Relaxed structures from a DFT study of vanadium on Zr's site in free-standing monolayer 1T-ZrS2

They can include metastable forms and reference structures, such as a clean host or a free molecule. Learned potentials proposed many of the starting structures, and made any amorphous part.

A slab (S72VZr35, net moment 1 μB), relaxed in rev-vdW-DF2:
108
Lattice="21.9866 0 0 -10.9933 19.041 0 0 0 19" pbc="T T F"
S 5.464 1.045 8.046
S 9.151 1.049 8.047
S 12.834 1.049 8.043
S 16.525 1.044 8.041
S 0 4.214 8.045
S 3.637 4.211 8.046
S 7.317 4.225 8.038
S 10.993 4.227 8.034
S 14.669 4.225 8.035
S 18.351 4.21 8.042
S 5.483 7.401 8.048
S 9.156 7.408 8.035
S 12.83 7.408 8.035
S 16.503 7.402 8.046
S 7.326 10.591 8.045
S 10.993 10.592 8.036
S 14.661 10.592 8.047
S 9.167 13.79 8.043
S 12.82 13.79 8.045
S -7.346 16.934 8.047
S 7.347 16.934 8.042
S 1.711 0.988 8.088
S 20.28 0.988 8.089
S -1.824 7.397 8.06
S 1.825 7.396 8.061
S -3.66 10.581 8.061
S 0 10.577 8.066
S 3.66 10.58 8.058
S -5.5 13.763 8.061
S -1.834 13.753 8.066
S 1.832 13.752 8.064
S 5.499 13.763 8.056
S -3.676 16.923 8.06
S -0.001 16.92 8.058
S 3.676 16.921 8.055
S 10.995 17.07 8.095
V 0.002 -0.001 9.498
Zr 3.608 0.003 9.498
Zr 7.309 0 9.503
Zr 10.993 0.001 9.499
Zr 14.678 0.001 9.494
Zr -1.806 3.126 9.495
Zr 1.806 3.122 9.496
Zr 5.479 3.164 9.485
Zr 9.156 3.17 9.486
Zr 12.832 3.17 9.483
Zr 16.509 3.162 9.479
Zr -3.654 6.33 9.5
Zr 0 6.324 9.518
Zr 3.653 6.329 9.504
Zr 7.323 6.344 9.486
Zr 10.993 6.346 9.48
Zr 14.664 6.344 9.484
Zr -5.496 9.519 9.501
Zr -1.832 9.514 9.516
Zr 1.832 9.513 9.515
Zr 5.496 9.52 9.5
Zr 9.162 9.527 9.485
Zr 12.825 9.527 9.486
Zr -7.337 12.709 9.5
Zr -3.67 12.698 9.516
Zr 0 12.694 9.52
Zr 3.67 12.696 9.513
Zr 7.338 12.71 9.495
Zr 10.993 12.716 9.482
Zr -9.186 15.912 9.502
Zr -5.515 15.88 9.519
Zr -1.839 15.871 9.515
Zr 1.837 15.871 9.513
Zr 5.512 15.878 9.512
Zr 9.184 15.917 9.502
Zr 7.387 19.038 9.496
S -0.002 1.97 10.903
S 7.318 2.119 10.942
S 10.995 2.121 10.94
S 14.67 2.118 10.937
S 18.339 2.106 10.95
S 5.494 5.277 10.943
S 9.16 5.289 10.935
S 12.827 5.288 10.933
S 16.493 5.277 10.939
S 7.333 8.461 10.941
S 10.993 8.464 10.934
S 14.653 8.46 10.94
S 9.168 11.646 10.939
S 12.817 11.645 10.94
S 5.529 17.997 10.95
S -9.287 18.055 10.906
S 9.283 18.055 10.907
S 3.646 2.106 10.955
S -1.827 5.251 10.954
S 1.826 5.25 10.955
S -3.669 8.449 10.954
S 0 8.449 10.964
S 3.668 8.451 10.955
S -5.51 11.64 10.955
S -1.836 11.634 10.966
S 1.837 11.634 10.965
S 5.51 11.641 10.952
S -7.359 14.833 10.957
S -3.676 14.817 10.964
S 0.001 14.815 10.965
S 3.677 14.817 10.96
S 7.356 14.832 10.952
S 10.993 14.828 10.953
S -5.532 17.998 10.956
S -1.841 17.993 10.954
S 1.843 17.993 10.95

A slab (S72VZr35, charge -1, net moment 2 μB), relaxed in rev-vdW-DF2:
108
Lattice="21.9866 0 0 -10.9933 19.041 0 0 0 19" pbc="T T F"
S 5.475 1.039 8.039
S 9.155 1.043 8.042
S 12.83 1.044 8.042
S 16.511 1.039 8.038
S 3.637 4.223 8.039
S 7.324 4.229 8.019
S 10.993 4.227 8.022
S 14.663 4.228 8.019
S 18.348 4.223 8.038
S 5.481 7.407 8.043
S 9.157 7.408 8.022
S 12.829 7.407 8.022
S 16.505 7.408 8.042
S 7.319 10.591 8.042
S 10.993 10.585 8.019
S 14.667 10.591 8.042
S 9.155 13.78 8.039
S 12.831 13.78 8.039
S 1.749 1.011 8.067
S 20.237 1.01 8.065
S 0 4.227 8.055
S -1.817 7.403 8.068
S 1.817 7.403 8.069
S -3.654 10.585 8.066
S 0 10.579 8.079
S 3.654 10.585 8.066
S -5.492 13.766 8.07
S -1.833 13.752 8.079
S 1.832 13.752 8.079
S 5.491 13.766 8.069
S -7.333 16.928 8.057
S -3.675 16.914 8.07
S 0 16.913 8.067
S 3.674 16.913 8.069
S 7.333 16.926 8.056
S 10.992 17.022 8.069
V 0 0 9.501
Zr 3.573 0 9.502
Zr 7.295 0 9.501
Zr 10.993 0 9.5
Zr 14.691 0.001 9.5
Zr 18.411 0.001 9.499
Zr -1.788 3.096 9.499
Zr 1.788 3.097 9.5
Zr 5.47 3.158 9.454
Zr 9.152 3.167 9.471
Zr 12.833 3.167 9.472
Zr 16.514 3.16 9.455
Zr -3.648 6.318 9.499
Zr 0 6.319 9.543
Zr 3.648 6.319 9.502
Zr 7.318 6.343 9.472
Zr 10.993 6.347 9.468
Zr 14.667 6.344 9.472
Zr -5.497 9.521 9.5
Zr -1.835 9.51 9.528
Zr 1.834 9.51 9.528
Zr 5.496 9.521 9.501
Zr 9.159 9.53 9.472
Zr 12.827 9.532 9.472
Zr -7.346 12.723 9.501
Zr -3.675 12.698 9.529
Zr 0 12.694 9.532
Zr 3.674 12.698 9.529
Zr 7.345 12.722 9.5
Zr 10.992 12.723 9.455
Zr -9.207 15.944 9.501
Zr -5.523 15.882 9.545
Zr -1.841 15.874 9.528
Zr 1.84 15.875 9.529
Zr 5.521 15.883 9.543
Zr 9.203 15.945 9.504
S 0 2.02 10.934
S 3.661 2.114 10.945
S 7.319 2.129 10.931
S 10.993 2.128 10.934
S 14.667 2.128 10.931
S 18.326 2.113 10.944
S 5.502 5.275 10.931
S 9.161 5.289 10.921
S 12.825 5.289 10.921
S 16.484 5.275 10.931
S 7.339 8.457 10.934
S 10.993 8.463 10.922
S 14.647 8.457 10.934
S 9.176 11.639 10.931
S 12.81 11.639 10.931
S 10.994 14.813 10.945
S -9.244 18.031 10.936
S 9.243 18.032 10.935
S -1.838 5.262 10.961
S 1.837 5.262 10.962
S -3.674 8.451 10.958
S 0 8.456 10.98
S 3.674 8.451 10.958
S -5.512 11.634 10.958
S -1.837 11.634 10.979
S 1.836 11.634 10.978
S 5.512 11.634 10.958
S -7.356 14.819 10.962
S -3.67 14.813 10.981
S 0 14.815 10.979
S 3.67 14.813 10.981
S 7.355 14.819 10.962
S -5.518 18.002 10.962
S -1.838 17.998 10.958
S 1.837 17.998 10.958
S 5.518 18.002 10.961

A slab (S72VZr35, charge -2, net moment 3 μB), relaxed in rev-vdW-DF2:
108
Lattice="21.9866 0 0 -10.9933 19.041 0 0 0 19" pbc="T T F"
S 1.76 1.017 8.038
S 5.475 1.038 8.035
S 9.155 1.042 8.041
S 12.831 1.042 8.041
S 16.512 1.038 8.035
S 20.226 1.017 8.038
S 0 4.223 8.045
S 3.636 4.222 8.036
S 7.321 4.227 8.017
S 10.993 4.225 8.018
S 14.666 4.226 8.016
S 18.351 4.222 8.035
S 5.48 7.407 8.041
S 9.156 7.408 8.018
S 12.831 7.408 8.018
S 16.507 7.408 8.041
S 7.318 10.591 8.041
S 10.993 10.588 8.016
S 14.668 10.591 8.041
S 9.155 13.781 8.035
S 12.832 13.781 8.035
S -7.335 16.929 8.045
S 7.336 16.929 8.044
S 10.994 17.009 8.038
S -1.815 7.402 8.07
S 1.815 7.402 8.07
S -3.653 10.585 8.068
S 0 10.579 8.083
S 3.653 10.585 8.068
S -5.491 13.768 8.07
S -1.832 13.752 8.083
S 1.832 13.752 8.083
S 5.491 13.768 8.07
S -3.676 16.912 8.07
S 0 16.912 8.068
S 3.676 16.912 8.07
V 0 0 9.5
Zr 3.538 -0.001 9.5
Zr 7.279 0 9.5
Zr 10.993 0 9.5
Zr 14.707 0 9.5
Zr 18.447 0.001 9.5
Zr -1.769 3.065 9.501
Zr 1.769 3.065 9.5
Zr 5.454 3.148 9.452
Zr 16.532 3.15 9.451
Zr 9.147 3.163 9.467
Zr 12.839 3.163 9.467
Zr -3.639 6.303 9.5
Zr 0.001 6.298 9.549
Zr 3.64 6.304 9.5
Zr 7.313 6.34 9.467
Zr 10.994 6.347 9.462
Zr 14.674 6.341 9.466
Zr -5.497 9.521 9.5
Zr -1.835 9.503 9.533
Zr 1.835 9.503 9.534
Zr 5.497 9.521 9.5
Zr 9.159 9.537 9.466
Zr 12.828 9.539 9.467
Zr -7.354 12.738 9.5
Zr -3.681 12.701 9.534
Zr 0 12.694 9.538
Zr 3.681 12.701 9.533
Zr 7.354 12.737 9.499
Zr 10.993 12.743 9.451
Zr -5.54 15.893 9.548
Zr -1.846 15.878 9.533
Zr 1.846 15.878 9.533
Zr 5.539 15.892 9.548
Zr -9.225 15.975 9.5
Zr 9.223 15.977 9.5
S 7.318 2.129 10.93
S 10.993 2.129 10.932
S 14.669 2.129 10.93
S 5.503 5.273 10.931
S 9.161 5.289 10.917
S 12.826 5.289 10.917
S 16.484 5.273 10.93
S 7.341 8.456 10.932
S 10.993 8.463 10.917
S 14.646 8.456 10.932
S 9.178 11.64 10.93
S 12.808 11.639 10.93
S 0 2.033 10.962
S 3.658 2.111 10.956
S 18.329 2.112 10.955
S -1.838 5.26 10.965
S 1.838 5.26 10.965
S -3.675 8.45 10.959
S 3.675 8.45 10.96
S 0 8.453 10.984
S -5.513 11.633 10.959
S -1.837 11.633 10.982
S 1.837 11.633 10.982
S 5.513 11.634 10.959
S -7.357 14.819 10.965
S -3.673 14.815 10.984
S 0 14.816 10.982
S 3.673 14.814 10.984
S 7.357 14.819 10.964
S 10.993 14.817 10.955
S -9.233 18.025 10.962
S -5.519 18.003 10.965
S -1.838 17.999 10.959
S 1.838 17.999 10.959
S 5.519 18.003 10.965
S 9.233 18.024 10.962
